Relaxed structures from a DFT study of these cases:
- an O vacancy with added 2 H near the interface of amorphous SiO2 on amorphous InGaZnO4 (model 2)
- an O vacancy near the interface of amorphous SiO2 on amorphous InGaZnO4 (model 2)

They can include metastable forms and reference structures, such as a clean host or a free molecule. Learned potentials proposed many of the starting structures, and made any amorphous part.

A periodic cell (Ga20H2In20O149Si35Zn20, charge +2), relaxed in r2SCAN:
246
Lattice="11 0 0 0 11 0 0 0 26.7144" pbc="T T T"
O 3.396 9.074 0.047
In 0.063 8.985 0.11
O 7.081 1.391 0.198
In 8.377 5.811 0.163
Zn 9.066 1.159 0.355
O 7.29 3.937 0.509
Zn 10.66 3.595 0.699
O 6.751 7.007 0.786
O 9.803 10.501 0.993
O 6.731 9.569 1.097
Ga 2.557 10.558 1.086
Zn 2.659 7.564 1.226
O 9.722 7.736 1.227
Zn 6.082 0.407 1.535
O 3.979 6.295 1.713
Zn 2.304 2.565 1.81
O 1.458 9.176 1.788
O 4.231 10.997 1.822
O 9.538 2.406 1.863
O 0.984 4.094 2.069
O 9.06 5.3 2.126
O 1.609 0.846 2.155
In 8.52 9.182 2.288
Zn 10.687 6.513 2.385
Zn 10.576 0.699 2.509
In 7.869 3.42 2.624
In 5.726 6.683 2.643
O 3.587 3.376 2.896
O 1.477 6.841 2.907
O 6.538 1.858 3.199
In 2.844 5.267 3.209
O 7.49 7.622 3.497
Ga 4.497 10.225 3.501
O 8.908 10.801 3.533
O 6.731 5.038 3.653
Ga 1.601 8.569 3.654
O 3.493 8.721 3.739
O 6.31 10.185 3.792
In 0.044 3.606 3.865
Ga 8.48 5.949 3.894
Zn 4.766 2.376 4.014
Zn 1.889 0.812 4.333
O 0.144 1.623 4.271
O 9.105 4.051 4.428
O 4.43 6.257 4.438
O 10.079 6.7 4.421
O 3.828 0.623 4.509
Ga 7.311 0.641 4.479
O 0.876 9.996 4.613
O 1.545 4.638 5.08
Zn 10.035 0.075 5.177
Zn 6.867 8.669 5.152
Ga 5.699 5.132 5.36
Ga 3.691 7.709 5.49
O 8.599 1.365 5.63
O 4.54 3.623 5.574
O 1.762 7.763 5.554
O 5.011 9.008 5.981
O 6.634 6.728 6.132
O 8.303 9.584 6.106
O 6.158 0.973 6.215
Ga 2.748 3.61 6.154
In 0.222 6.335 6.163
O 2.33 1.795 6.29
O 7.004 4.218 6.432
In 4.287 0.069 6.531
In 9.011 3.252 6.454
Ga 1.06 9.474 6.475
O 10.961 10.971 6.935
O 3.967 6.655 7.043
O 9.52 5.313 7.119
Zn 7.851 0.394 7.309
Zn 6.131 2.679 7.301
Ga 7.707 5.794 7.348
O 2.668 9.874 7.26
Ga 0.865 1.482 7.438
O 10.875 3.028 7.429
Zn 5.548 7.742 7.517
O 10.843 8.314 7.453
Ga 9.023 8.837 7.598
O 2.794 4.111 7.909
O 8.028 2.261 8.144
O 1.048 6.089 8.202
Ga 2.954 5.951 8.382
O 8.171 7.403 8.373
O 4.402 0.619 8.588
Zn 0.019 4.485 8.721
O 8.353 10.129 8.797
Zn 3.318 2.505 8.89
O 5.381 3.056 9.027
O 1.644 1.434 9.108
O 7.175 5.234 9.092
O 5.393 8.745 9.07
Ga 0.645 7.818 9.245
In 3.508 9.716 9.182
O 2.558 7.745 9.551
Ga 8.587 2.701 9.826
O 4.152 5.756 9.823
Ga 8.696 6.173 9.836
Ga 5.631 4.641 9.941
O 0.501 9.581 10.043
Zn 9.826 10.567 10.022
O 9.942 1.504 10.193
O 9.482 4.383 10.16
O 10.307 7.076 10.248
In 7.009 8.945 10.323
In 5.241 1.324 10.449
Ga 0.675 1.991 10.547
O 1.028 3.818 10.837
O 3.665 2.638 10.87
O 7.333 2.16 11.103
Ga 3.691 7.093 11.134
O 3.487 10.612 11.065
O 7.87 7.123 11.205
O 6.09 10.626 11.344
O 8.727 9.742 11.533
Ga 2.723 3.92 11.678
O 5.868 4.75 11.778
In 1.56 10.132 11.757
Zn 10.57 4.676 11.925
O 5.296 7.87 11.877
O 0.904 1.116 12.133
O 2.965 5.699 12.24
In 9.649 7.951 12.263
O 2.701 8.285 12.281
In 7.665 0.42 12.424
Zn 6.886 3.386 12.668
In 6.678 6.42 12.792
In 4.402 9.662 12.759
O 10.765 6.302 12.864
Zn 1.451 7.061 13.154
O 0.291 9.076 13.32
O 6.219 1.813 13.5
O 2.589 3.441 13.462
O 8.058 4.72 13.53
O 10.332 3.443 13.618
O 2.431 10.507 13.821
O 8.952 0.732 13.908
In 0.971 2.109 13.934
O 8.161 7.585 13.873
O 5.574 10.462 14.239
In 3.473 5.119 14.254
O 5.277 6.264 14.449
Si 1.125 9.871 14.501
Si 9.159 4.088 14.562
Si 5.634 0.984 14.771
O 0.163 0.09 15.03
O 2.16 6.526 15.071
O 4.195 1.588 15.233
Si 9.522 10.999 15.189
Si 8.161 8.127 15.391
O 8.981 9.505 15.409
O 8.305 3.054 15.489
O 9.84 5.051 15.702
Si 5.292 7.283 15.742
O 4.006 8.265 15.678
O 1.678 2.465 15.795
O 6.598 8.192 15.848
O 1.413 8.935 15.785
O 6.609 1.145 16.081
Si 3.218 2.461 16.144
Si 2.493 7.776 16.056
O 3.894 4.048 16.174
Si 7.983 1.871 16.529
O 9.198 0.805 16.555
O 8.843 7.255 16.569
Si 9.41 5.83 17.041
O 5.105 6.281 17.009
Si 4.661 4.798 17.449
O 2.478 7.472 17.64
O 3.305 2.03 17.702
O 5.931 3.948 17.889
O 8.297 5.066 17.943
O 7.944 2.429 18.059
O 10.632 6.127 18.074
O 0.925 0.782 18.35
Si 7.405 3.868 18.54
O 3.668 4.869 18.704
Si 2.144 1.825 18.779
O 10.124 9.736 19.028
Si 2.492 7.909 19.185
O 1.434 3.19 19.271
H 7.701 8.866 19.286
Si 10.997 0.049 19.427
O 2.811 9.481 19.4
Si 10.826 6.497 19.633
O 1.058 7.515 19.814
Si 9.041 8.871 19.864
O 2.934 1.101 20.003
O 9.835 1.09 19.999
O 3.598 7.105 20.037
O 7.36 3.946 20.165
Si 3.79 5.512 20.188
O 9.546 7.386 20.202
O 0.064 5.128 20.477
Si 2.558 10.623 20.52
Si 1.252 4.023 20.648
O 0.918 10.644 20.725
O 5.241 5.34 20.829
O 2.623 4.791 21.047
O 8.773 9.911 21.314
Si 9.205 0.785 21.405
Si 6.504 4.542 21.415
O 7.645 0.903 21.848
O 0.916 2.907 21.776
O 3.44 10.373 21.826
O 5.922 3.329 22.309
O 7.405 5.565 22.279
Si 7.441 10.347 22.323
O 5.971 9.796 22.381
O 10.077 1.209 22.664
Si 4.559 10.544 22.954
Si 0.253 2.313 23.108
O 5.07 1.039 23.263
O 8.222 7.913 23.321
O 9.738 5.901 23.537
Si 8.15 6.238 23.546
Si 5.391 2.597 23.63
O 10.519 3.488 23.891
O 8.208 10.337 23.858
H 8.779 0.117 24.009
O 1.257 1.502 24.071
O 4.013 3.222 24.236
O 3.968 9.835 24.244
O 1.171 5.547 24.344
Si 10.655 4.989 24.495
Si 8.866 8.792 24.524
O 6.559 2.74 24.759
O 3.251 7.299 24.758
O 10.389 9.024 24.805
O 7.541 5.897 24.964
Si 3.985 8.636 25.343
Si 2.183 6.243 25.415
O 5.573 8.384 25.537
Si 1.176 1.382 25.712
Si 3.577 3.465 25.785
O 8.086 8.589 25.886
O 3.043 4.963 26.008
O 10.17 4.941 26.053
O 10.754 1.941 26.226
O 1.525 10.898 26.222
O 2.366 2.439 26.287
Si 6.463 2.824 26.395
O 1.34 7.052 26.535
O 4.856 3.022 26.699
Si 6.678 8.408 26.688

A periodic cell (Ga20H2In20O149Si35Zn20, charge +2), relaxed in r2SCAN:
246
Lattice="11 0 0 0 11 0 0 0 26.7144" pbc="T T T"
In -0.001 8.982 0.092
O 3.348 9.022 0.126
O 7.034 1.432 0.16
In 8.383 5.829 0.195
Zn 9.017 1.148 0.321
O 7.22 3.973 0.566
Zn 10.649 3.544 0.704
O 6.713 7.028 0.759
O 9.74 10.489 0.988
O 6.671 9.584 1.073
Ga 2.5 10.525 1.108
Zn 2.585 7.524 1.249
O 9.653 7.711 1.199
Zn 6.012 0.423 1.45
O 3.942 6.278 1.726
O 4.185 0.006 1.818
Zn 2.284 2.538 1.811
O 1.372 9.163 1.812
O 9.496 2.382 1.857
O 0.968 4.065 2.07
O 9.054 5.291 2.146
O 1.567 0.831 2.162
In 8.455 9.184 2.266
Zn 10.655 6.533 2.382
Zn 10.529 0.688 2.5
In 7.843 3.414 2.626
In 5.705 6.668 2.62
O 3.555 3.351 2.913
O 1.445 6.824 2.927
O 6.514 1.849 3.195
In 2.824 5.248 3.217
O 7.46 7.614 3.486
Ga 4.482 10.222 3.487
O 8.887 10.779 3.537
O 6.713 5.036 3.662
Ga 1.568 8.567 3.663
O 3.462 8.726 3.736
O 6.29 10.166 3.799
In 0.024 3.599 3.864
Ga 8.458 5.949 3.899
Zn 4.756 2.367 4.019
Zn 1.866 0.807 4.324
O 0.12 1.618 4.275
O 9.09 4.05 4.436
O 4.416 6.255 4.438
O 10.049 6.713 4.433
O 3.807 0.615 4.504
Ga 7.297 0.629 4.456
O 0.852 9.996 4.632
O 1.527 4.633 5.089
Zn 6.848 8.663 5.148
Zn 10.023 0.072 5.178
Ga 5.686 5.137 5.365
Ga 3.675 7.706 5.48
O 8.577 1.356 5.62
O 4.531 3.62 5.579
O 1.746 7.764 5.56
O 4.987 9.005 5.984
O 6.629 6.73 6.146
O 8.28 9.574 6.115
O 6.139 0.973 6.215
Ga 2.738 3.603 6.154
In 0.212 6.337 6.155
O 2.319 1.789 6.294
In 8.994 3.243 6.445
O 6.992 4.223 6.445
In 4.268 0.071 6.522
Ga 1.044 9.479 6.485
O 3.957 6.65 7.039
O 10.941 10.973 6.954
O 9.514 5.312 7.133
Zn 7.833 0.385 7.294
Zn 6.117 2.675 7.297
O 2.65 9.883 7.268
Ga 0.858 1.481 7.444
O 10.858 3.021 7.426
Ga 7.698 5.792 7.364
Zn 5.528 7.746 7.514
O 10.836 8.316 7.468
Ga 9.015 8.833 7.599
O 2.783 4.103 7.911
O 8.028 2.254 8.138
O 1.05 6.096 8.201
Ga 2.953 5.939 8.378
O 8.169 7.403 8.397
O 4.395 0.627 8.583
Zn 10.994 4.503 8.68
O 8.358 10.133 8.797
Zn 3.314 2.509 8.904
O 5.381 3.06 9.03
O 1.634 1.447 9.119
O 7.184 5.227 9.116
O 5.393 8.748 9.071
Ga 0.655 7.819 9.249
In 3.507 9.723 9.176
O 2.568 7.749 9.554
Ga 8.602 2.712 9.808
O 4.153 5.751 9.821
Ga 8.71 6.173 9.847
Ga 5.632 4.639 9.954
Zn 9.858 10.568 9.988
O 0.53 9.585 10.054
O 9.941 1.505 10.227
O 9.506 4.387 10.154
O 10.324 7.077 10.264
In 7.029 8.938 10.305
In 5.25 1.32 10.437
Ga 0.677 2.01 10.563
O 3.686 2.649 10.888
O 1.055 3.825 10.868
O 7.343 2.182 11.081
Ga 3.704 7.111 11.116
O 3.51 10.635 11.056
O 7.892 7.123 11.223
O 6.129 10.629 11.331
O 8.767 9.737 11.514
Ga 2.751 3.94 11.692
O 5.856 4.768 11.803
In 1.587 10.154 11.769
Zn 10.606 4.701 11.919
O 5.319 7.872 11.855
O 0.93 1.132 12.146
O 2.972 5.735 12.235
In 9.667 7.957 12.272
O 2.734 8.314 12.281
In 7.742 0.442 12.359
Zn 6.878 3.386 12.654
In 4.448 9.677 12.721
In 6.692 6.438 12.807
O 10.792 6.315 12.884
Zn 1.461 7.122 13.167
O 0.335 9.075 13.36
O 6.3 1.771 13.468
O 2.622 3.502 13.488
O 8.06 4.706 13.535
O 10.333 3.402 13.579
O 2.463 10.535 13.828
O 8.945 0.657 13.929
In 1.019 2.135 13.942
O 8.183 7.594 13.894
In 3.5 5.215 14.238
O 5.559 10.441 14.252
Si 9.167 4.037 14.533
O 5.288 6.382 14.476
Si 1.167 9.905 14.522
Si 5.679 0.969 14.738
O 0.196 0.126 15.033
O 4.263 1.667 15.136
O 2.201 6.604 15.121
Si 9.559 10.968 15.206
Si 8.222 8.108 15.423
O 8.322 3.017 15.479
O 9.099 9.451 15.466
O 9.896 4.976 15.664
O 1.761 2.515 15.792
Si 5.333 7.365 15.796
O 4.039 8.341 15.821
O 1.455 9.008 15.841
O 6.669 8.23 15.906
O 6.628 1.11 16.067
Si 3.318 2.549 16.061
O 3.975 4.142 16.121
Si 2.518 7.841 16.121
Si 7.996 1.835 16.526
O 9.225 0.782 16.568
O 8.894 7.167 16.56
Si 9.491 5.752 17.001
O 5.137 6.353 17.055
Si 4.724 4.848 17.434
O 3.503 2.157 17.622
O 2.415 7.526 17.729
O 6.022 4.026 17.829
O 7.94 2.396 18.05
O 8.47 4.991 18.01
O 10.808 6.011 17.972
O 1.139 0.878 18.125
Si 7.458 3.845 18.543
Si 2.34 1.872 18.668
O 3.725 4.881 18.695
O 10.55 9.693 18.698
Si 0.154 0.156 19.147
O 1.543 3.155 19.245
Si 2.498 7.965 19.258
Si 10.836 6.332 19.531
O 3.014 9.45 19.536
O 9.931 0.98 19.834
O 0.871 7.761 19.848
O 3.162 1.118 19.854
O 9.597 7.322 19.974
Si 10.382 8.75 20.005
O 7.341 3.92 20.158
Si 3.802 5.421 20.22
O 3.309 6.962 20.187
O 0.278 5.119 20.457
Si 2.691 10.73 20.5
O 1.066 10.766 20.483
Si 1.362 3.888 20.669
O 5.279 5.393 20.812
O 2.765 4.556 21.107
Si 9.452 0.322 21.232
O 9.868 9.685 21.218
H 7.482 8.736 21.295
O 7.832 0.252 21.391
Si 6.486 4.497 21.415
O 0.903 2.797 21.749
O 3.28 10.601 21.96
Si 7.226 9.909 22.099
O 5.828 3.285 22.266
O 7.389 5.448 22.331
O 10.04 1.093 22.527
O 5.707 9.898 22.537
Si 0.184 2.166 23.055
Si 4.393 10.66 23.122
O 8.238 7.74 23.366
O 4.902 1.138 23.482
O 9.729 5.737 23.513
Si 8.154 6.106 23.593
O 8.155 10.129 23.608
Si 5.312 2.693 23.672
H 8.631 10.978 23.67
O 10.517 3.361 23.873
O 1.189 1.375 24.044
O 3.965 3.409 24.249
O 1.144 5.47 24.367
O 3.752 9.881 24.355
Si 10.641 4.857 24.497
Si 8.822 8.756 24.473
O 6.506 2.878 24.766
O 3.169 7.284 24.803
O 10.341 8.991 24.796
O 7.546 5.789 25.015
Si 3.89 8.634 25.386
Si 2.103 6.219 25.455
O 5.49 8.411 25.52
Si 1.137 1.329 25.689
Si 3.511 3.493 25.808
O 8.014 8.632 25.838
O 10.141 4.849 26.049
O 2.942 4.963 26.121
O 10.729 1.898 26.229
O 2.328 2.403 26.237
O 1.48 10.854 26.241
Si 6.412 2.883 26.403
O 1.245 7.041 26.554
O 4.795 3.027 26.706
Si 6.623 8.426 26.651

A periodic cell (Ga20H2In20O149Si35Zn20), relaxed in r2SCAN:
246
Lattice="11 0 0 0 11 0 0 0 26.7144" pbc="T T T"
Zn 8.964 1.106 -0.002
In 10.892 9.005 0
O 4.714 3.317 0.131
In 8.421 5.907 0.132
O 3.346 9.035 0.164
O 6.846 1.605 0.357
O 7.198 4.113 0.592
Zn 10.61 3.55 0.669
O 6.697 7.013 0.723
O 6.641 9.556 0.95
O 9.663 10.53 0.9
Zn 5.803 0.277 1.103
Ga 2.421 10.522 1.121
Zn 2.536 7.54 1.232
O 9.604 7.749 1.196
O 9.409 2.361 1.7
O 3.914 6.303 1.731
O 4.103 0.037 1.82
Zn 2.24 2.567 1.806
O 1.29 9.177 1.805
O 0.926 4.099 2.057
O 9.07 5.324 2.125
O 1.506 0.85 2.171
In 8.403 9.25 2.204
Zn 10.644 6.574 2.345
Zn 10.442 0.763 2.391
In 7.856 3.429 2.586
In 5.705 6.685 2.575
O 1.427 6.847 2.924
O 3.428 3.334 3.044
In 2.811 5.282 3.221
O 6.535 2.026 3.394
O 7.443 7.661 3.448
Ga 4.482 10.265 3.481
O 8.882 10.819 3.501
O 6.716 5.088 3.646
Ga 1.546 8.605 3.64
O 3.444 8.769 3.72
O 6.291 10.21 3.759
In 0.036 3.653 3.868
Ga 8.456 5.984 3.854
Zn 4.754 2.409 4.054
Zn 1.842 0.846 4.267
O 0.092 1.668 4.258
Ga 7.303 0.676 4.429
O 9.094 4.068 4.419
O 4.41 6.279 4.428
O 10.031 6.744 4.433
O 3.787 0.638 4.504
O 0.846 10.027 4.63
Zn 10.044 0.101 5.128
O 1.513 4.679 5.121
Zn 6.843 8.695 5.103
Ga 5.7 5.159 5.338
Ga 3.663 7.73 5.457
O 1.736 7.79 5.54
O 8.585 1.335 5.64
O 4.534 3.665 5.625
O 4.987 9.021 5.957
In 0.206 6.354 6.14
O 6.629 6.74 6.136
O 8.269 9.565 6.102
O 6.132 0.967 6.237
Ga 2.733 3.633 6.163
O 2.323 1.817 6.299
In 8.995 3.239 6.419
O 7.009 4.231 6.419
In 4.253 0.086 6.514
Ga 1.041 9.493 6.472
O 10.939 10.982 6.939
O 3.934 6.685 7.029
O 9.523 5.313 7.132
Zn 7.826 0.379 7.284
Zn 6.117 2.689 7.261
Ga 7.707 5.795 7.339
O 2.65 9.88 7.265
Ga 0.856 1.485 7.432
O 10.852 3.02 7.422
Zn 5.532 7.755 7.478
O 10.833 8.32 7.45
Ga 9.011 8.832 7.579
O 2.777 4.116 7.93
O 8.027 2.258 8.131
O 1.046 6.098 8.186
Ga 2.956 5.958 8.378
O 8.178 7.4 8.387
O 4.392 0.607 8.586
Zn 10.993 4.501 8.667
O 8.354 10.125 8.787
Zn 3.32 2.498 8.887
O 5.388 3.05 9.006
O 1.643 1.435 9.102
O 7.198 5.216 9.085
O 5.404 8.723 9.055
Ga 0.654 7.805 9.226
In 3.523 9.694 9.166
O 2.569 7.723 9.551
Ga 8.608 2.679 9.803
O 4.182 5.749 9.807
Ga 8.723 6.147 9.825
Ga 5.653 4.624 9.929
O 0.516 9.563 10.029
Zn 9.84 10.55 9.998
O 9.958 1.483 10.197
O 9.507 4.359 10.158
O 10.331 7.053 10.243
In 7.038 8.908 10.29
In 5.279 1.309 10.412
Ga 0.689 1.977 10.555
O 3.699 2.612 10.866
O 1.059 3.791 10.867
O 7.358 2.126 11.082
Ga 3.726 7.064 11.13
O 3.506 10.574 11.054
O 7.904 7.092 11.199
O 6.114 10.598 11.301
O 8.753 9.699 11.507
Ga 2.754 3.887 11.685
In 1.584 10.102 11.74
O 5.918 4.718 11.764
Zn 10.597 4.634 11.939
O 5.336 7.838 11.863
O 0.937 1.086 12.13
O 3.023 5.663 12.246
In 9.693 7.92 12.252
O 2.735 8.248 12.276
In 7.681 0.368 12.408
Zn 6.94 3.352 12.65
In 4.431 9.626 12.739
In 6.732 6.384 12.782
O 10.818 6.27 12.855
Zn 1.508 7.01 13.168
O 0.339 9.047 13.3
O 6.28 1.78 13.487
O 2.637 3.406 13.464
O 8.122 4.659 13.53
O 10.377 3.364 13.608
O 2.479 10.483 13.797
O 8.975 0.585 13.899
In 1.039 2.058 13.95
O 8.235 7.522 13.864
O 5.647 10.422 14.182
In 3.543 5.069 14.263
O 5.353 6.216 14.423
Si 1.182 9.834 14.483
Si 9.209 4.002 14.568
Si 5.69 0.935 14.746
O 0.218 0.049 15.015
O 2.241 6.486 15.077
O 4.242 1.527 15.18
Si 9.577 10.897 15.189
Si 8.254 8.025 15.402
O 9.123 9.376 15.433
O 8.346 2.958 15.467
O 4.094 8.237 15.598
O 9.917 4.929 15.712
Si 5.373 7.249 15.71
O 1.493 8.89 15.748
O 1.768 2.426 15.8
O 6.682 8.151 15.818
Si 2.591 7.756 16.041
O 6.644 1.073 16.064
Si 3.31 2.404 16.141
O 4.015 3.984 16.145
O 9.233 0.712 16.534
Si 8.027 1.781 16.525
O 8.871 7.092 16.558
O 5.169 6.244 16.965
Si 9.528 5.715 17.071
Si 4.77 4.753 17.426
O 2.639 7.511 17.621
O 3.463 1.962 17.679
O 6.069 3.952 17.864
O 7.989 2.323 18.047
O 8.487 4.924 18.034
O 10.812 6.049 18.004
O 1.154 0.706 18.439
Si 7.511 3.761 18.583
O 3.751 4.814 18.654
Si 2.375 1.728 18.837
O 10.554 9.574 19.017
Si 2.687 7.879 19.192
O 1.678 3.098 19.316
H 8.101 9.032 19.544
O 3.075 9.42 19.465
Si 0.258 10.94 19.547
Si 0.015 6.397 19.584
O 1.285 7.372 19.796
O 3.267 1.036 20.005
O 3.818 7.047 19.976
Si 9.469 8.848 20.037
Si 3.918 5.455 20.142
O 9.756 7.254 20.143
O 10.052 0.863 20.175
O 7.405 3.751 20.2
O 0.225 5.012 20.406
Si 2.89 10.577 20.597
Si 1.422 3.949 20.666
O 5.373 5.231 20.727
O 1.274 10.614 20.813
O 2.768 4.778 21.046
Si 6.548 4.399 21.424
O 9.682 9.649 21.458
Si 9.564 0.282 21.618
O 1.122 2.884 21.829
O 3.822 10.349 21.883
O 8.041 0.516 22.121
O 7.42 5.388 22.31
O 5.821 3.281 22.357
O 10.476 0.977 22.744
Si 0.429 2.217 23.118
O 8.227 7.742 23.242
O 6.106 10.324 23.35
Si 4.547 10.74 23.276
O 9.723 5.719 23.471
Si 8.163 6.142 23.537
Si 7.665 10.75 23.535
O 4.561 1.331 23.559
Si 5.162 2.811 23.739
O 10.618 3.371 23.884
O 1.515 1.592 24.144
O 1.119 5.556 24.332
Si 8.763 8.867 24.296
O 3.913 3.655 24.354
O 3.719 9.967 24.419
Si 10.643 4.879 24.458
H 7.488 1.691 24.689
O 10.304 8.945 24.731
O 7.985 0.845 24.762
O 3.078 7.372 24.789
O 6.353 2.914 24.88
O 7.554 5.79 24.964
Si 2.001 6.333 25.437
Si 3.844 8.682 25.392
O 5.423 8.352 25.491
Si 1.231 1.411 25.732
O 8.007 8.524 25.733
Si 3.438 3.682 25.907
O 10.154 4.882 26.024
O 10.79 1.928 26.209
O 2.786 5.108 26.213
O 1.521 10.912 26.24
O 2.364 2.502 26.395
Si 6.292 3.04 26.532
O 1.153 7.148 26.546
Si 6.625 8.367 26.54

A periodic cell (Ga20H2In20O149Si35Zn20, charge +4), relaxed in r2SCAN:
246
Lattice="11 0 0 0 11 0 0 0 26.7144" pbc="T T T"
In 8.28 5.793 0.149
O 3.431 9.069 0.103
O 6.997 1.419 0.167
Zn 8.986 1.169 0.276
In 0.094 9.008 0.324
O 7.207 3.97 0.491
Zn 10.58 3.613 0.689
O 6.661 7.018 0.743
O 9.738 10.507 0.905
O 6.779 9.619 1.02
Ga 2.568 10.602 1.098
Zn 2.672 7.561 1.264
O 9.724 7.77 1.31
Zn 6.083 0.444 1.576
O 3.964 6.25 1.695
O 4.232 0.01 1.833
O 9.451 2.395 1.793
Zn 2.228 2.606 1.82
O 1.52 9.212 1.849
O 0.899 4.125 2.048
O 1.553 0.877 2.081
O 9.016 5.307 2.081
In 8.475 9.202 2.334
Zn 10.673 6.471 2.417
Zn 10.52 0.762 2.479
In 7.838 3.422 2.629
In 5.691 6.671 2.655
O 3.531 3.376 2.898
O 1.476 6.855 2.888
O 6.51 1.862 3.195
In 2.835 5.277 3.243
O 7.46 7.616 3.476
Ga 4.503 10.214 3.51
O 8.923 10.84 3.499
O 6.712 5.036 3.649
Ga 1.615 8.559 3.703
O 3.513 8.698 3.729
O 6.333 10.193 3.743
In 0.045 3.636 3.902
Ga 8.454 5.944 3.893
Zn 4.729 2.378 4.007
O 0.138 1.64 4.229
Zn 1.874 0.824 4.36
O 9.082 4.048 4.399
O 4.423 6.255 4.437
O 10.071 6.67 4.405
O 3.819 0.612 4.503
Ga 7.293 0.66 4.494
O 0.881 10.005 4.625
O 1.545 4.656 5.081
Zn 10.036 0.079 5.167
Zn 6.869 8.663 5.158
Ga 5.686 5.129 5.374
Ga 3.698 7.712 5.5
O 1.765 7.757 5.549
O 8.609 1.377 5.617
O 4.52 3.625 5.558
O 5.022 9.015 5.96
O 6.637 6.731 6.12
O 8.329 9.576 6.066
O 6.169 0.967 6.197
Ga 2.74 3.61 6.16
In 0.203 6.349 6.182
O 2.305 1.799 6.262
O 6.99 4.218 6.433
In 4.295 0.068 6.527
In 9.009 3.269 6.453
Ga 1.054 9.49 6.488
O 10.953 10.984 6.935
O 3.986 6.643 7.031
O 9.501 5.327 7.083
O 2.679 9.86 7.241
Zn 7.88 0.404 7.305
Zn 6.142 2.67 7.311
Ga 0.858 1.495 7.435
O 10.882 3.05 7.417
Ga 7.699 5.796 7.35
O 10.845 8.313 7.443
Zn 5.556 7.742 7.516
Ga 9.021 8.832 7.578
O 2.78 4.107 7.913
O 8.04 2.266 8.13
O 1.056 6.093 8.2
Ga 2.965 5.952 8.375
O 8.166 7.409 8.376
O 4.403 0.625 8.57
Zn 0.102 4.457 8.759
O 8.371 10.133 8.77
Zn 3.329 2.507 8.898
O 5.384 3.051 9.029
O 1.65 1.438 9.095
O 7.191 5.224 9.097
O 5.402 8.762 9.052
Ga 0.662 7.816 9.244
In 3.508 9.72 9.169
O 2.579 7.74 9.534
Ga 8.607 2.709 9.809
O 4.17 5.752 9.804
Ga 8.718 6.166 9.83
Ga 5.642 4.636 9.942
O 0.549 9.586 10.023
Zn 9.864 10.551 9.979
O 9.508 4.382 10.144
O 9.946 1.492 10.19
O 10.322 7.082 10.246
In 7.03 8.924 10.301
In 5.246 1.304 10.443
Ga 0.682 1.979 10.54
O 1.043 3.814 10.807
O 3.676 2.628 10.879
O 3.512 10.626 11.047
O 7.347 2.165 11.073
Ga 3.709 7.096 11.104
O 7.89 7.106 11.208
O 6.13 10.613 11.327
O 8.771 9.725 11.496
Ga 2.735 3.921 11.667
O 5.845 4.75 11.791
O 5.321 7.856 11.839
In 1.588 10.132 11.759
Zn 10.587 4.673 11.906
O 0.917 1.108 12.123
O 2.959 5.714 12.205
In 7.748 0.427 12.347
In 9.658 7.938 12.262
O 2.733 8.294 12.266
Zn 6.85 3.36 12.644
In 4.451 9.658 12.705
In 6.685 6.416 12.79
O 10.779 6.288 12.864
Zn 1.45 7.094 13.126
O 0.321 9.052 13.34
O 6.285 1.739 13.456
O 10.303 3.365 13.546
O 2.583 3.483 13.464
O 8.028 4.675 13.537
O 2.443 10.515 13.818
O 8.912 0.642 13.949
In 0.989 2.104 13.916
O 8.167 7.571 13.882
In 3.487 5.187 14.202
O 5.547 10.403 14.253
Si 9.146 4.001 14.51
O 5.268 6.353 14.461
Si 1.147 9.878 14.506
Si 5.662 0.935 14.722
O 0.175 0.095 15.029
O 4.239 1.627 15.11
O 2.185 6.57 15.084
Si 9.542 10.936 15.207
Si 8.202 8.081 15.41
O 8.322 2.988 15.489
O 9.081 9.421 15.468
O 9.888 4.946 15.63
O 1.721 2.471 15.774
Si 5.316 7.326 15.786
O 4.021 8.299 15.838
O 1.436 8.979 15.825
O 6.653 8.188 15.909
Si 3.281 2.504 16.021
O 6.602 1.087 16.063
O 3.945 4.092 16.097
Si 2.492 7.802 16.084
Si 7.979 1.795 16.511
O 8.889 7.145 16.549
O 9.204 0.735 16.585
Si 9.46 5.716 16.955
O 5.127 6.299 17.043
Si 4.688 4.801 17.401
O 3.44 2.085 17.586
O 2.354 7.46 17.694
O 5.965 3.965 17.85
O 8.423 4.962 17.958
O 10.764 5.943 17.965
O 1.018 0.834 18.148
O 7.914 2.351 18.05
Si 7.429 3.813 18.499
Si 2.265 1.829 18.617
O 3.664 4.841 18.651
O 10.525 9.585 18.808
Si 0.072 0.087 19.176
O 1.485 3.117 19.205
Si 2.456 7.9 19.209
Si 10.767 6.215 19.521
O 2.851 9.423 19.489
O 3.098 1.085 19.815
O 9.768 0.747 19.943
O 0.854 7.626 19.867
O 9.566 7.227 20.034
O 7.351 3.914 20.129
O 3.322 6.952 20.146
Si 10.432 8.6 20.08
Si 3.751 5.39 20.163
O 0.18 5.014 20.471
Si 2.635 10.705 20.465
Si 1.318 3.831 20.634
O 1.001 10.818 20.55
O 5.226 5.346 20.763
H 7.33 10.978 20.823
O 2.7 4.548 21.063
Si 6.47 4.512 21.341
Si 9.663 0.087 21.406
O 10.064 9.469 21.43
O 7.917 10.65 21.526
O 0.873 2.724 21.709
O 3.342 10.509 21.874
O 7.354 5.596 22.183
O 5.91 3.316 22.268
O 5.723 9.644 22.524
O 10.02 1.067 22.597
Si 7.262 9.652 22.791
Si 4.435 10.594 23.043
Si 0.132 2.246 23.061
O 8.011 8.145 23.193
O 5.098 1.041 23.259
O 9.63 6.044 23.511
Si 8.025 6.198 23.491
Si 5.362 2.622 23.618
O 10.466 3.561 23.708
H 10.96 9.19 24.006
O 8.052 10.35 24.025
O 1.128 1.463 24.055
O 3.957 3.224 24.182
O 1.061 5.679 24.303
O 3.786 9.923 24.325
Si 10.574 5.035 24.419
Si 8.736 8.967 24.574
O 6.512 2.825 24.742
O 10.346 8.95 24.71
O 3.238 7.338 24.774
O 7.392 5.993 24.895
Si 2.124 6.293 25.399
Si 3.968 8.68 25.373
O 5.602 8.521 25.458
Si 1.103 1.371 25.707
Si 3.499 3.467 25.735
O 2.928 4.962 25.932
O 8.155 8.411 25.905
O 10.046 4.938 25.954
O 10.693 1.975 26.188
O 2.311 2.421 26.222
O 1.457 10.868 26.207
Si 6.387 2.851 26.381
O 1.306 7.13 26.522
O 4.777 3.057 26.656
Si 6.661 8.426 26.675
